Relaxed crystal structures

CdTlAs (Pnma), relaxed in r2SCAN+rVV10:
{"group": "Pnma", "cell": {"a": 8.591, "b": 4.65, "c": 7.519}, "sites": [["Tl", "4c", 0.0261, 0.25, 0.6577], ["Cd", "4c", 0.1558, 0.25, 0.0901], ["As", "4c", 0.3253, 0.25, 0.3919]]}

HgTlAs (Pnma), relaxed in r2SCAN+rVV10:
{"group": "Pnma", "cell": {"a": 8.657, "b": 4.678, "c": 7.515}, "sites": [["Tl", "4c", 0.0145, 0.25, 0.6665], ["Hg", "4c", 0.1749, 0.25, 0.0945], ["As", "4c", 0.3336, 0.25, 0.3989]]}

CdTlAs (P4/nmm), relaxed in r2SCAN+rVV10:
{"group": "P4/nmm", "origin": 2, "cell": {"a": 4.471, "c": 7.795}, "sites": [["Tl", "2c", 0.25, 0.25, 0.6391], ["Cd", "2a", 0.75, 0.25, 0], ["As", "2c", 0.25, 0.25, 0.2146]]}

CsPbAs (C2/m), relaxed in r2SCAN+rVV10:
{"group": "C2/m", "cell": {"a": 13.411, "b": 4.371, "c": 8.362, "beta": 106.61}, "sites": [["Cs", "4i", 0.1048, 0, 0.3143], ["Pb", "4i", 0.6351, 0, 0.9284], ["As", "4i", 0.8013, 0, 0.2372]]}

CsPbAs (P3m1), relaxed in r2SCAN+rVV10:
{"group": "P3m1", "cell": {"a": 4.358, "c": 6.769}, "sites": [["Cs", "1c", "2/3", "1/3", 0.54], ["Pb", "1a", 0, 0, -0.0096], ["As", "1b", "1/3", "2/3", 0.1851]]}

CsPbAs (R3m), relaxed in r2SCAN+rVV10:
{"group": "R3m", "cell": {"a": 4.341, "c": 20.374}, "sites": [["Cs", "3a", 0, 0, 0.5153], ["Pb", "3a", 0, 0, -0.0015], ["As", "3a", 0, 0, 0.7301]]}

CsPbAs (Pmn21), relaxed in r2SCAN+rVV10:
{"group": "Pmn2_1", "cell": {"a": 4.309, "b": 7.398, "c": 7.037}, "sites": [["Cs", "2a", 0, 0.6001, 0.152], ["Pb", "2a", 0, 0.1063, -0.0316], ["As", "2a", 0, 0.12, 0.3725]]}
